Relaxed point defects in AlGa4N5 (I-4m2)

Each is one defect in a periodic cell, named by the atoms that it adds and removes. Nearby atoms may have rearranged, and its site needn't be the most stable one. Unless it was free, the lattice is the bulk crystal's, which may come from another functional.

Al in place of one N atom (Al10Ga36N44, charge +1, atomic moments summing to 0.6 μB), loosely relaxed in r2SCAN:
90
Lattice="9.4919 0 0 0 9.4919 0 4.7459 4.7459 11.1667" pbc="T T T"
Al 0.02 6.328 0.005
N 3.117 1.585 1.041
N 6.243 1.587 0.975
N 9.517 1.584 1.012
N 6.309 4.749 1.034
N 3.14 4.753 1.024
N 3.144 7.904 1.021
N 6.31 7.908 1.032
N 9.491 4.74 1.058
N 9.493 7.915 1.057
Ga 7.861 1.581 1.922
Ga 4.709 4.77 2.15
Ga 4.712 7.886 2.147
Ga 1.559 1.58 2.208
Ga 4.693 1.585 2.164
Ga 1.584 4.755 2.184
Ga 7.891 4.755 2.155
Ga 1.588 7.897 2.18
Ga 7.892 7.902 2.155
N 7.776 3.103 3.261
N 1.561 3.171 3.334
N 4.635 3.184 3.278
N 1.595 6.327 3.32
N 4.743 6.329 3.315
N 7.914 6.328 3.319
N 1.576 9.477 3.322
N 4.637 9.475 3.273
N 7.768 9.551 3.253
Ga 6.125 3.306 4.419
Ga 6.325 6.325 4.44
Ga 9.511 6.329 4.438
Ga 6.123 9.34 4.413
Al 7.903 11.065 4.418
Ga 3.116 3.164 4.491
Ga 9.561 3.261 4.523
Ga 3.168 6.327 4.46
Ga 9.589 9.407 4.525
Ga 3.121 9.493 4.489
N 6.335 11.069 5.412
N 3.171 4.753 5.597
N 6.323 4.772 5.595
N 9.523 4.807 5.623
N 9.526 7.85 5.618
N 3.174 7.903 5.594
N 6.323 7.879 5.593
N 3.119 11.075 5.624
Ga 7.922 4.744 6.728
Ga 4.741 4.756 6.741
Ga 4.742 7.895 6.742
Ga 7.925 7.918 6.721
Ga 4.787 11.072 6.702
Ga 11.11 4.761 6.771
Ga 11.112 7.89 6.768
Ga 8.566 11.091 6.895
Ga 11.036 11.071 6.885
N 7.903 6.332 7.842
N 4.795 9.498 7.825
N 7.97 9.483 7.846
N 4.795 12.646 7.827
N 4.737 6.325 7.865
N 11.085 6.326 7.892
N 11.163 9.42 7.935
N 7.967 12.679 7.862
N 11.162 12.724 7.94
Ga 6.377 9.511 8.948
Ga 6.33 6.328 8.979
Ga 9.48 6.329 8.985
Ga 12.662 6.329 9.017
Ga 9.542 9.467 9.01
Ga 12.731 9.485 9.01
Ga 6.374 12.642 8.956
Ga 9.543 12.69 9.018
Ga 12.731 12.664 9.014
N 6.331 4.737 10.105
N 9.474 4.763 10.141
N 6.332 7.925 10.1
N 9.471 7.901 10.134
N 6.334 11.074 10.112
N 9.504 11.077 10.125
N 12.687 11.074 10.141
N 12.673 4.753 10.161
N 12.672 7.907 10.159
Al 4.772 7.925 11.149
Al 11.052 7.929 11.135
Al 7.91 11.075 11.143
Al 11.054 14.224 11.139
Al 7.892 4.749 11.161
Al 7.891 7.911 11.158
Al 11.086 11.075 11.151
Al 4.772 14.226 11.153

Al in place of one N atom (Al10Ga36N44, charge -1, atomic moments summing to 0.7 μB), loosely relaxed in r2SCAN:
90
Lattice="9.4919 0 0 0 9.4919 0 4.7459 4.7459 11.1667" pbc="T T T"
Al 0.007 3.175 0.008
Al 9.495 6.339 0.025
Al 0.011 9.485 0.002
N 6.223 1.577 0.933
N 3.11 1.575 1.027
N 9.49 1.584 1.023
N 3.151 4.768 0.992
N 6.32 4.758 1.021
N 3.137 7.904 1.021
N 6.318 7.908 1.031
N 9.484 4.751 1.059
N 9.484 7.925 1.069
Ga 7.818 1.586 1.943
Ga 4.689 1.58 2.148
Ga 4.716 4.776 2.127
Ga 4.715 7.89 2.142
Ga 1.545 1.596 2.23
Ga 7.896 4.732 2.198
Ga 1.596 4.772 2.173
Ga 1.575 7.933 2.21
Ga 7.897 7.951 2.203
N 7.684 3.094 3.214
N 4.637 3.195 3.231
N 7.736 9.598 3.247
N 1.641 3.221 3.268
N 1.598 6.342 3.315
N 4.747 6.33 3.308
N 7.917 6.341 3.322
N 1.573 9.496 3.345
N 4.647 9.469 3.255
Ga 6.118 3.304 4.381
Ga 6.332 6.337 4.444
Ga 6.15 9.39 4.403
Al 7.963 11.131 4.433
Ga 3.151 3.157 4.468
Ga 3.167 6.331 4.458
Ga 9.516 6.325 4.456
Ga 3.139 9.507 4.48
Ga 9.833 3.066 4.726
Ga 9.699 9.583 4.801
N 6.295 11.103 5.38
N 3.184 4.755 5.593
N 6.319 4.771 5.583
N 9.539 4.804 5.615
N 9.535 7.831 5.644
N 3.182 7.905 5.597
N 6.322 7.9 5.59
N 3.245 11.077 5.601
Ga 7.941 4.692 6.696
Ga 4.749 4.755 6.736
Ga 4.749 7.907 6.739
Ga 7.931 7.9 6.727
Ga 4.826 11.081 6.692
Ga 11.004 11.101 6.685
Ga 11.104 4.757 6.762
Ga 11.111 7.896 6.775
Ga 8.362 10.947 6.824
N 7.895 6.29 7.84
N 4.792 9.503 7.84
N 4.792 12.653 7.837
N 4.742 6.33 7.866
N 11.097 6.323 7.904
N 7.919 9.404 7.944
N 11.144 9.463 7.908
N 7.939 12.624 7.853
N 11.146 12.692 7.91
Ga 6.331 6.319 8.984
Ga 9.477 6.317 8.979
Ga 12.668 6.332 9.022
Ga 6.342 9.484 9.002
Ga 9.538 9.471 9.001
Ga 12.703 9.505 8.991
Ga 6.364 12.641 8.965
Ga 9.528 12.655 8.969
Ga 12.708 12.653 8.99
N 6.318 4.732 10.117
N 9.463 4.734 10.117
N 6.31 7.898 10.134
N 9.471 7.895 10.13
N 6.315 11.076 10.129
N 9.503 11.078 10.123
N 12.684 11.081 10.141
N 12.669 4.745 10.15
N 12.668 7.918 10.152
Al 11.048 7.931 11.131
Al 7.907 11.084 11.134
Al 11.045 14.212 11.123
Al 7.888 4.743 11.157
Al 7.889 7.907 11.16
Al 11.086 11.079 11.151
